Relaxed structures from a DFT study of SiCl2CH2CHCH2 adsorbed on Ni/Si-terminated NiSi(010) (axes b < a < c)

They can include metastable forms and reference structures, such as a clean host or a free molecule. Learned potentials proposed many of the starting structures, and made any amorphous part.

A slab (C3Cl2H5Ni40Si41), relaxed in rev-vdW-DF2 with the first 32 atoms held:
91
Lattice="11.2008 0 0 -5.6004 10.3126 0 0 0 22.5" pbc="T T F"
Ni 1.742 0.04 6
Ni 7.342 0.04 6
Si -0.473 0.931 6
Si 5.128 0.931 6
Ni 1.058 2.618 6
Ni 6.659 2.618 6
Si 3.273 3.509 6
Si 8.873 3.509 6
Ni 1.742 5.196 6
Ni 7.343 5.196 6
Si -0.473 6.087 6
Si 5.128 6.087 6
Ni 1.058 7.774 6
Ni 6.659 7.774 6
Si -2.328 8.666 6
Si 3.273 8.666 6
Si 2.328 1.647 7.682
Si 7.928 1.647 7.682
Ni -1.058 2.538 7.682
Ni 4.542 2.538 7.682
Si 0.473 4.225 7.682
Si 6.073 4.225 7.682
Ni -1.742 5.117 7.682
Ni 3.858 5.117 7.682
Si -3.273 6.803 7.682
Si 2.328 6.803 7.682
Ni -1.058 7.695 7.682
Ni 4.542 7.695 7.682
Si 0.473 9.382 7.682
Si 6.073 9.382 7.682
Ni -1.742 10.273 7.682
Ni 3.858 10.273 7.682
Ni 7.382 0.045 9.345
Si 5.199 0.937 9.29
Ni 1.025 2.619 9.34
Si 3.251 3.542 9.32
Si -0.44 6.093 9.329
Si -2.375 8.67 9.309
Ni 1.707 0.054 9.375
Si 10.684 0.926 9.38
Ni 6.681 2.635 9.364
Si 8.871 3.476 9.368
Ni 1.746 5.217 9.369
Ni 7.346 5.197 9.376
Si 5.132 6.098 9.351
Ni 1.09 7.798 9.393
Ni 6.639 7.79 9.36
Si 3.298 8.671 9.373
Ni 4.546 2.545 10.909
Ni -1.06 7.717 10.923
Ni -1.71 10.298 10.882
Si 2.376 1.678 10.957
Si 0.41 4.18 10.999
Si 6.036 4.25 11.034
Ni -1.743 5.1 10.978
Ni 3.901 5.129 11.046
Si -3.208 6.825 10.991
Si 0.471 9.452 11.035
Si 7.89 1.563 11.102
Ni -1.117 2.493 11.114
Si 2.378 6.806 11.065
Ni 4.54 7.684 11.07
Si 6.029 9.388 11.07
Ni 3.857 10.233 11.131
Ni 1.837 0.098 12.459
Ni 1.124 2.654 12.517
Ni 6.578 2.66 12.541
Ni 1.719 5.172 12.479
Ni 7.334 5.28 12.508
Ni 0.963 7.804 12.461
Ni 6.786 7.85 12.528
Si 5.057 0.931 12.648
Si 3.246 3.456 12.605
Si 8.721 3.524 12.638
Si -0.409 6.041 12.596
Si -2.273 8.701 12.621
Ni 7.229 0.061 12.743
Si -0.334 0.941 12.706
Si 3.12 8.566 12.749
Si 5.218 6.175 12.756
H 3.389 5.784 14.447
C 4.251 6.469 14.409
C 3.782 7.936 14.481
H 5.84 8.655 14.641
Si 10.129 0.354 14.836
Cl 8.009 0.622 15.053
H 2.874 7.991 15.11
C 4.849 8.839 15.118
H 4.9 6.226 15.269
H 4.974 8.605 16.19
Cl -0.215 1.486 16.341

A slab (C3Cl2H5Ni40Si41), relaxed in rev-vdW-DF2 with the first 32 atoms held:
91
Lattice="11.2008 0 0 -5.6004 10.3126 0 0 0 22.5" pbc="T T F"
Ni 1.742 0.04 6
Ni 7.342 0.04 6
Si -0.473 0.931 6
Si 5.128 0.931 6
Ni 1.058 2.618 6
Ni 6.659 2.618 6
Si 3.273 3.509 6
Si 8.873 3.509 6
Ni 1.742 5.196 6
Ni 7.343 5.196 6
Si -0.473 6.087 6
Si 5.128 6.087 6
Ni 1.058 7.774 6
Ni 6.659 7.774 6
Si -2.328 8.666 6
Si 3.273 8.666 6
Si 2.328 1.647 7.682
Si 7.928 1.647 7.682
Ni -1.058 2.538 7.682
Ni 4.542 2.538 7.682
Si 0.473 4.225 7.682
Si 6.073 4.225 7.682
Ni -1.742 5.117 7.682
Ni 3.858 5.117 7.682
Si -3.273 6.803 7.682
Si 2.328 6.803 7.682
Ni -1.058 7.695 7.682
Ni 4.542 7.695 7.682
Si 0.473 9.382 7.682
Si 6.073 9.382 7.682
Ni -1.742 10.273 7.682
Ni 3.858 10.273 7.682
Si -0.471 0.961 9.345
Si 3.244 3.518 9.327
Ni 7.364 5.2 9.342
Si 5.174 6.095 9.307
Ni 1.024 7.787 9.337
Si 3.222 8.68 9.303
Ni 1.768 0.041 9.353
Ni 7.329 0.052 9.371
Si 5.137 0.904 9.366
Ni 1.052 2.635 9.367
Ni 6.666 2.62 9.391
Si 8.869 3.502 9.352
Ni 1.717 5.213 9.382
Si -0.488 6.097 9.362
Ni 6.696 7.796 9.38
Si -2.288 8.669 9.381
Ni 3.867 5.144 10.934
Ni 4.528 7.711 10.897
Si 2.388 1.625 11.001
Ni 4.548 2.536 10.976
Si 6.015 4.26 10.988
Ni -1.735 5.099 11.037
Si -3.237 6.771 11.046
Si 2.345 6.86 11.001
Si 6.013 9.419 10.974
Ni 3.847 10.275 10.98
Si 7.953 1.647 11.079
Ni -1.103 2.554 11.064
Si 0.428 4.229 11.057
Ni -1.067 7.669 11.137
Si 0.512 9.306 11.098
Ni -1.687 10.25 11.108
Ni 1.682 0.087 12.508
Ni 1.093 2.62 12.494
Ni 6.671 2.727 12.522
Ni 1.822 5.234 12.465
Ni 7.209 5.271 12.538
Ni 6.597 7.822 12.463
Ni 7.391 0.04 12.602
Si -0.425 0.918 12.631
Si 5.294 0.97 12.607
Si 3.215 3.486 12.604
Si 5.074 6.129 12.647
Si 3.281 8.601 12.64
Si -0.342 6.031 12.711
Ni 1.148 7.763 12.744
Si -2.489 8.685 12.659
Si 8.797 3.607 12.774
C -1.477 4.021 14.429
C -1.158 5.528 14.393
H -2.122 6.077 14.408
H -0.553 3.425 14.518
Si 0.399 7.736 14.836
Cl -1.689 8.788 14.866
H 9.078 3.77 15.289
C -0.255 6.08 15.51
H 0.627 5.428 15.65
Cl 1.313 8.785 16.387
H -0.77 6.174 16.48

A slab (C3Cl2H5Ni40Si41), relaxed in rev-vdW-DF2 with the first 32 atoms held:
91
Lattice="11.2008 0 0 -5.6004 10.3126 0 0 0 22.5" pbc="T T F"
Ni 1.742 0.04 6
Ni 7.342 0.04 6
Si -0.473 0.931 6
Si 5.128 0.931 6
Ni 1.058 2.618 6
Ni 6.659 2.618 6
Si 3.273 3.509 6
Si 8.873 3.509 6
Ni 1.742 5.196 6
Ni 7.343 5.196 6
Si -0.473 6.087 6
Si 5.128 6.087 6
Ni 1.058 7.774 6
Ni 6.659 7.774 6
Si -2.328 8.666 6
Si 3.273 8.666 6
Si 2.328 1.647 7.682
Si 7.928 1.647 7.682
Ni -1.058 2.538 7.682
Ni 4.542 2.538 7.682
Si 0.473 4.225 7.682
Si 6.073 4.225 7.682
Ni -1.742 5.117 7.682
Ni 3.858 5.117 7.682
Si -3.273 6.803 7.682
Si 2.328 6.803 7.682
Ni -1.058 7.695 7.682
Ni 4.542 7.695 7.682
Si 0.473 9.382 7.682
Si 6.073 9.382 7.682
Ni -1.742 10.273 7.682
Ni 3.858 10.273 7.682
Si -0.412 0.903 9.3
Si 8.829 3.555 9.299
Ni 1.76 5.208 9.347
Ni 7.331 5.228 9.334
Si 3.234 8.668 9.321
Ni 1.77 0.047 9.367
Ni 7.32 0.044 9.377
Si 5.117 0.935 9.37
Ni 1.102 2.628 9.366
Ni 6.636 2.64 9.401
Si 3.288 3.512 9.362
Si -0.482 6.114 9.35
Si 5.12 6.072 9.366
Ni 1.043 7.796 9.365
Ni 6.659 7.775 9.368
Si -2.327 8.67 9.366
Ni -1.023 2.54 10.804
Si 8.026 1.641 10.954
Si 0.448 4.271 10.976
Ni -1.744 5.134 11.038
Si 2.342 6.784 11.023
Ni 4.514 7.697 10.967
Si 6.038 9.382 11.008
Ni 3.884 10.258 10.968
Si 2.368 1.666 11.079
Ni 4.532 2.541 11.081
Si 6.066 4.265 11.053
Ni 3.87 5.084 11.091
Si -3.322 6.731 11.095
Ni -1.098 7.699 11.051
Si 0.422 9.401 11.09
Ni -1.72 10.296 11.088
Ni 7.372 0.111 12.517
Ni 0.962 2.692 12.472
Ni 6.785 2.669 12.508
Ni 1.644 0.1 12.554
Si -0.495 0.971 12.636
Si 8.968 3.419 12.556
Ni 1.729 5.213 12.552
Ni 1.081 7.801 12.553
Ni 6.583 7.813 12.56
Si -2.52 8.663 12.577
Si 3.2 8.656 12.636
Ni 7.283 5.149 12.738
Si -0.377 6.067 12.668
Si 5.121 6.123 12.669
Si 5.237 1.045 12.807
Si 3.16 3.44 12.795
H 3.308 0.624 14.386
C 4.197 1.274 14.421
C 3.765 2.758 14.522
Si 6.563 3.434 14.591
H 2.82 2.802 15.098
H 4.527 4.699 15.21
Cl 7.585 5.239 15.241
H 4.784 0.969 15.305
C 4.799 3.631 15.251
Cl 7.518 2.021 15.834
H 4.836 3.348 16.319

A slab (C3Cl2H5Ni40Si41), relaxed in rev-vdW-DF2 with the first 32 atoms held:
91
Lattice="11.2008 0 0 -5.6004 10.3126 0 0 0 22.5" pbc="T T F"
Ni 1.742 0.04 6
Ni 7.342 0.04 6
Si -0.473 0.931 6
Si 5.128 0.931 6
Ni 1.058 2.618 6
Ni 6.659 2.618 6
Si 3.273 3.509 6
Si 8.873 3.509 6
Ni 1.742 5.196 6
Ni 7.343 5.196 6
Si -0.473 6.087 6
Si 5.128 6.087 6
Ni 1.058 7.774 6
Ni 6.659 7.774 6
Si -2.328 8.666 6
Si 3.273 8.666 6
Si 2.328 1.647 7.682
Si 7.928 1.647 7.682
Ni -1.058 2.538 7.682
Ni 4.542 2.538 7.682
Si 0.473 4.225 7.682
Si 6.073 4.225 7.682
Ni -1.742 5.117 7.682
Ni 3.858 5.117 7.682
Si -3.273 6.803 7.682
Si 2.328 6.803 7.682
Ni -1.058 7.695 7.682
Ni 4.542 7.695 7.682
Si 0.473 9.382 7.682
Si 6.073 9.382 7.682
Ni -1.742 10.273 7.682
Ni 3.858 10.273 7.682
Si 5.177 0.935 9.304
Ni 6.683 2.641 9.341
Si 3.245 3.554 9.314
Ni 7.357 5.198 9.331
Si -0.446 6.075 9.334
Si -2.359 8.666 9.333
Ni 1.714 0.045 9.388
Ni 7.361 0.044 9.351
Si -0.486 0.951 9.365
Ni 1.037 2.642 9.37
Si 8.897 3.492 9.377
Ni 1.742 5.221 9.351
Si 5.113 6.101 9.371
Ni 1.079 7.774 9.4
Ni 6.64 7.786 9.379
Si 3.277 8.656 9.365
Ni 4.552 2.566 10.884
Ni -1.727 10.295 10.936
Si 2.373 1.682 10.975
Si 6.088 4.241 11.01
Ni -1.713 5.098 11.002
Si -3.234 6.77 11.003
Ni -1.054 7.676 10.979
Si 0.407 9.403 10.984
Ni 3.842 10.283 11.037
Si 7.929 1.658 11.053
Ni -1.078 2.517 11.149
Si 0.493 4.218 11.085
Ni 3.881 5.104 11.066
Si 2.323 6.75 11.123
Ni 4.484 7.695 11.096
Si 6.002 9.392 11.074
Ni 1.811 0.096 12.471
Ni 7.142 0.142 12.529
Ni 6.708 7.801 12.517
Ni 1.112 2.605 12.563
Ni 6.616 2.675 12.559
Ni 7.372 5.229 12.579
Si 5.265 6.069 12.635
Ni 0.964 7.836 12.625
Si -2.383 8.656 12.582
Si 5.009 1.032 12.68
Si 3.273 3.388 12.664
Si 8.788 3.501 12.717
Ni 1.732 5.167 12.713
Si -0.424 6.044 12.65
Si 3.106 8.783 12.661
Si -0.373 0.849 12.776
C 9.987 0.266 14.412
C 3.815 9.14 14.438
H 9.158 0.981 14.573
H 4.627 8.419 14.628
Si 1.404 7.708 14.82
Cl 2.33 5.777 15.147
H 10.708 0.416 15.236
C 2.686 8.944 15.468
H 2.119 9.886 15.592
Cl -0.208 7.754 16.147
H 3.058 8.651 16.464

A slab (C3Cl2H5Ni40Si41), relaxed in rev-vdW-DF2 with the first 32 atoms held:
91
Lattice="11.2008 0 0 -5.6004 10.3126 0 0 0 22.5" pbc="T T F"
Ni 1.742 0.04 6
Ni 7.342 0.04 6
Si -0.473 0.931 6
Si 5.128 0.931 6
Ni 1.058 2.618 6
Ni 6.659 2.618 6
Si 3.273 3.509 6
Si 8.873 3.509 6
Ni 1.742 5.196 6
Ni 7.343 5.196 6
Si -0.473 6.087 6
Si 5.128 6.087 6
Ni 1.058 7.774 6
Ni 6.659 7.774 6
Si -2.328 8.666 6
Si 3.273 8.666 6
Si 2.328 1.647 7.682
Si 7.928 1.647 7.682
Ni -1.058 2.538 7.682
Ni 4.542 2.538 7.682
Si 0.473 4.225 7.682
Si 6.073 4.225 7.682
Ni -1.742 5.117 7.682
Ni 3.858 5.117 7.682
Si -3.273 6.803 7.682
Si 2.328 6.803 7.682
Ni -1.058 7.695 7.682
Ni 4.542 7.695 7.682
Si 0.473 9.382 7.682
Si 6.073 9.382 7.682
Ni -1.742 10.273 7.682
Ni 3.858 10.273 7.682
Si 5.167 0.927 9.324
Si 3.226 3.519 9.298
Ni 1.716 5.215 9.341
Ni 7.378 5.204 9.338
Si 5.186 6.103 9.299
Ni 1.023 7.778 9.336
Si 3.235 8.7 9.319
Ni 1.739 0.036 9.386
Ni 7.346 0.067 9.382
Si -0.479 0.933 9.356
Ni 1.042 2.625 9.356
Ni 6.695 2.643 9.405
Si 8.9 3.523 9.372
Si -0.515 6.072 9.39
Ni 6.681 7.791 9.388
Si -2.332 8.644 9.362
Ni 4.557 2.563 10.905
Ni 3.864 5.148 10.886
Ni 4.515 7.716 10.914
Si 2.411 1.664 10.973
Si 0.472 4.231 11.045
Si 6.052 4.312 11.008
Si 2.326 6.82 10.985
Si 0.437 9.333 11.034
Ni -1.721 10.26 10.988
Si 7.947 1.66 11.101
Ni -1.049 2.534 11.052
Si -3.303 6.689 11.111
Ni -1.095 7.648 11.069
Si 6.023 9.406 11.057
Ni 3.886 10.296 11.072
Ni -1.736 5.068 11.187
Ni 7.309 0.041 12.539
Ni 1.767 0.121 12.494
Ni 1.207 2.693 12.502
Ni 1.841 5.232 12.541
Ni 6.578 7.785 12.525
Si 5.192 0.898 12.618
Ni 6.509 2.72 12.583
Si 3.332 3.518 12.6
Si 4.974 6.139 12.643
Ni 1.088 7.786 12.58
Si 3.201 8.618 12.615
Si -2.479 8.655 12.598
Si -0.345 1.026 12.73
Si 8.794 3.392 12.73
Si -0.312 6.047 12.711
Ni 7.146 5.16 12.809
C 10.012 1.329 14.432
C 9.326 2.715 14.496
H 9.269 0.534 14.606
Si 6.744 3.753 14.676
H -1.14 3.463 14.845
Cl 7.686 5.74 15.081
H -0.426 1.235 15.224
H 7.705 1.684 15.544
C 8.106 2.707 15.45
Cl 5.046 3.796 15.878
H 8.358 3.063 16.462
